Relaxed surfaces of Re4Al6Ba3La6Sr6O35 (Immm)

Miller indices refer to the conventional cell with roughly a = 19.4 Å, b = 3.9 Å, c = 20.4 Å. A slab's termination, or an adsorbate's site, needn't be the most stable one. Unless it was free, the lattice is the bulk crystal's, which may come from another functional.

A (101) slab (12 Al, 6 Ba, 12 La, 70 O, 8 Re and 12 Sr atoms), relaxed in r2SCAN:
120
Lattice="7.778 0 0 -1.9445 14.0431 0 0 0 29.8614" pbc="T T F"
O 1.939 4.693 8.076
O 5.826 2.342 8.171
O 1.961 9.733 8.307
O 5.851 7.662 8.351
O 1.937 1.978 8.452
La 0.094 3.325 8.776
La 3.776 3.334 8.761
O -0.471 11.258 8.916
O 4.041 11.264 9.097
La 0.012 8.768 9.227
O -0.011 6.023 9.348
O 3.922 6.013 9.33
La 3.915 8.545 9.265
Sr -0.039 13.879 9.324
Sr 5.82 0.272 9.391
Al 1.916 5.808 9.418
Al 5.874 6.17 9.434
Al 2.269 11.085 9.417
Al 5.723 11.298 9.606
O 1.975 12.746 10.195
O 5.849 4.541 10.411
O 1.958 7.391 10.393
O 5.751 12.825 10.513
O 5.774 9.84 10.636
O -0.102 1.599 10.67
O 3.981 1.58 10.654
O 1.942 4.671 10.858
O 5.818 7.17 10.911
O 1.984 10.063 10.856
O 1.937 0.087 11.915
La 0.022 6.048 11.888
La 3.867 6.018 11.882
Re -0.014 0.118 12.035
Re 3.888 0.067 11.965
O 5.825 0.079 12.045
O 0.026 8.533 11.978
O 3.862 8.501 12.022
Al 1.955 8.586 12.03
Sr 5.827 2.787 12.127
Al 5.817 8.538 12.103
Ba 0.009 11.276 12.068
Sr 1.954 2.708 12.2
Ba 3.892 11.286 12.17
O 1.941 7.029 13.219
O 3.867 1.403 13.443
O 5.835 9.855 13.441
O 1.92 12.637 13.44
O 0.015 1.487 13.461
O 3.923 4.238 13.464
O -0.035 4.308 13.542
O 5.824 7.159 13.492
O 5.853 12.697 13.498
O 1.947 9.767 13.565
Sr -0.032 8.579 14.637
Sr 3.924 8.574 14.664
Ba 5.82 0.006 14.928
Re -0.009 2.829 14.928
Re 3.897 2.836 14.913
O 5.833 2.826 14.911
O 1.945 2.853 14.891
Re 1.936 11.207 14.949
Re 5.843 11.215 14.933
Ba 0.014 14.037 14.933
O 0.001 11.217 14.951
O 3.889 11.19 14.971
Sr 1.91 5.469 15.198
Sr 5.866 5.464 15.224
O 3.887 4.276 16.297
O 5.868 9.735 16.319
O -0.02 1.346 16.364
O 3.913 1.406 16.421
O -0.002 4.188 16.42
O 0.01 6.884 16.369
O 1.91 9.806 16.397
O 1.967 12.64 16.419
O 5.819 12.556 16.4
O 3.893 7.015 16.642
Ba 1.942 2.757 17.691
Sr 0.007 11.256 17.734
Sr 3.88 11.335 17.662
Ba 5.824 2.767 17.793
Al 0.017 5.505 17.759
O 1.972 5.542 17.84
Al 3.878 5.457 17.831
Re 5.848 13.925 17.826
O 0.009 13.964 17.816
O 5.808 5.51 17.884
Re 1.945 13.976 17.896
O 3.897 13.956 17.946
La 1.966 8.025 17.979
La 5.812 7.996 17.973
O 3.849 3.98 19.005
O 0.016 6.873 18.95
O 3.891 9.372 19.004
O 0.059 4.203 19.226
O 5.935 12.444 19.192
O 1.853 12.463 19.207
O 0.083 1.218 19.348
O 3.876 6.653 19.468
O -0.015 9.502 19.45
O 3.859 1.297 19.666
Al 0.11 2.745 20.256
Al 3.564 2.958 20.445
Al -0.041 7.874 20.427
Al 3.918 8.236 20.443
Sr 5.873 0.164 20.538
O 1.912 8.03 20.531
O 5.845 8.021 20.513
Sr 0.014 13.771 20.471
La 5.822 5.275 20.634
La 1.918 5.499 20.596
O 1.793 2.779 20.764
O 6.305 2.785 20.946
La 2.058 10.709 21.101
La 5.74 10.718 21.086
O 3.897 12.065 21.41
O -0.017 6.382 21.51
O 3.872 4.31 21.554
O 0.008 11.701 21.69
O 3.895 9.351 21.786

A (101) slab (12 Al, 6 Ba, 12 La, 70 O, 8 Re and 12 Sr atoms, net moment 1.2 μB), relaxed in r2SCAN with the first 48 atoms held:
120
Lattice="7.778 0 0 -1.9445 14.0431 0 0 0 29.6921" pbc="T T F"
Ba 1.945 2.776 12.31
Ba 5.834 2.776 12.31
Al 0 5.499 12.34
Al 3.889 5.499 12.34
O 0 13.93 12.278
O 3.889 13.93 12.278
Re 1.945 13.955 12.265
Re 5.834 13.955 12.265
O 1.945 5.556 12.393
O 5.834 5.556 12.393
La 1.945 8.016 12.48
La 5.834 8.016 12.48
O 0 1.299 13.733
O 3.889 1.299 13.733
O 0 4.143 13.744
O 3.889 4.143 13.744
O 0 6.801 13.729
O 3.889 6.801 13.729
O 0 9.522 13.714
O 3.889 9.522 13.714
O 1.945 12.456 13.653
O 5.834 12.456 13.653
Sr 1.945 0.061 14.892
Sr 5.834 0.061 14.892
Al 0 2.678 15.032
Al 3.889 2.678 15.032
La 1.945 5.362 15.021
La 5.834 5.362 15.021
O 1.945 2.728 15.091
O 5.834 2.728 15.091
Al 0 8.074 15.096
O 1.945 8.088 15.083
Al 3.889 8.074 15.096
O 5.834 8.088 15.083
La 1.944 10.684 15.276
La 5.833 10.684 15.276
O 0 4.004 16.398
O 3.889 4.004 16.398
O 0 6.692 16.415
O 3.889 6.692 16.415
O 0 9.379 16.431
O 3.889 9.379 16.431
O 0 12.078 16.363
O 3.889 12.078 16.363
O 0 1.306 16.466
O 3.889 1.306 16.466
La 1.945 2.7 17.553
La 5.834 2.7 17.553
O 3.889 1.646 8.123
O 0 1.655 8.099
O 5.834 12.549 8.061
O 1.944 12.561 8.081
O 1.945 9.644 8.289
O 5.833 9.627 8.275
O 0 4.547 8.488
O 3.889 4.535 8.5
Ba 1.926 0.063 9.004
Ba 5.853 0.063 9.004
Sr -0.006 8.742 9.279
Sr 3.895 8.743 9.283
Re 1.945 11.23 9.269
Re 5.834 11.219 9.27
Re 0 2.926 9.356
Re 3.889 2.919 9.356
O 0.01 11.198 9.393
O 3.879 11.199 9.393
O 1.955 2.934 9.458
O 5.823 2.934 9.458
Sr 1.938 5.417 9.813
Sr 5.84 5.417 9.813
O 0 1.386 10.796
O 3.889 1.388 10.794
O 1.944 12.533 10.801
O 5.834 12.529 10.805
O 1.945 9.782 10.933
O 5.833 9.773 10.938
O 0 4.19 11.025
O 3.889 4.186 11.018
O 0.001 6.981 10.996
O 3.888 6.978 10.996
Sr -0.001 11.326 12.012
Sr 3.89 11.327 12.012
Al 0 5.27 17.739
Al 3.889 5.27 17.739
La 1.945 7.969 17.726
La 5.834 7.969 17.727
O 1.945 5.29 17.758
O 5.833 5.291 17.759
O 1.945 10.639 17.77
O 5.834 10.639 17.77
Al 0 10.718 17.804
Al 3.889 10.718 17.803
Sr 1.945 13.339 17.986
Sr 5.834 13.339 17.986
O 0.002 6.666 18.915
O 3.887 6.666 18.915
O 0 3.855 19.134
O 3.889 3.855 19.134
O 0 12.034 19.143
O 3.889 12.035 19.143
O 1.944 0.985 19.216
O 5.833 0.985 19.216
O 0 9.32 19.235
O 3.889 9.32 19.235
Al 0 7.781 20.287
Al 3.889 7.781 20.287
O 1.945 7.956 20.401
O 5.834 7.955 20.399
La 1.945 5.457 20.488
La 5.834 5.457 20.489
Ba 1.945 10.659 20.514
Ba 5.834 10.659 20.514
Sr 0 2.003 20.738
Sr 3.889 2.003 20.738
Re 0 13.493 20.702
O 1.945 13.488 20.691
Re 3.889 13.494 20.702
O 5.834 13.488 20.692
O 0 6.368 21.438
O 3.889 6.368 21.438
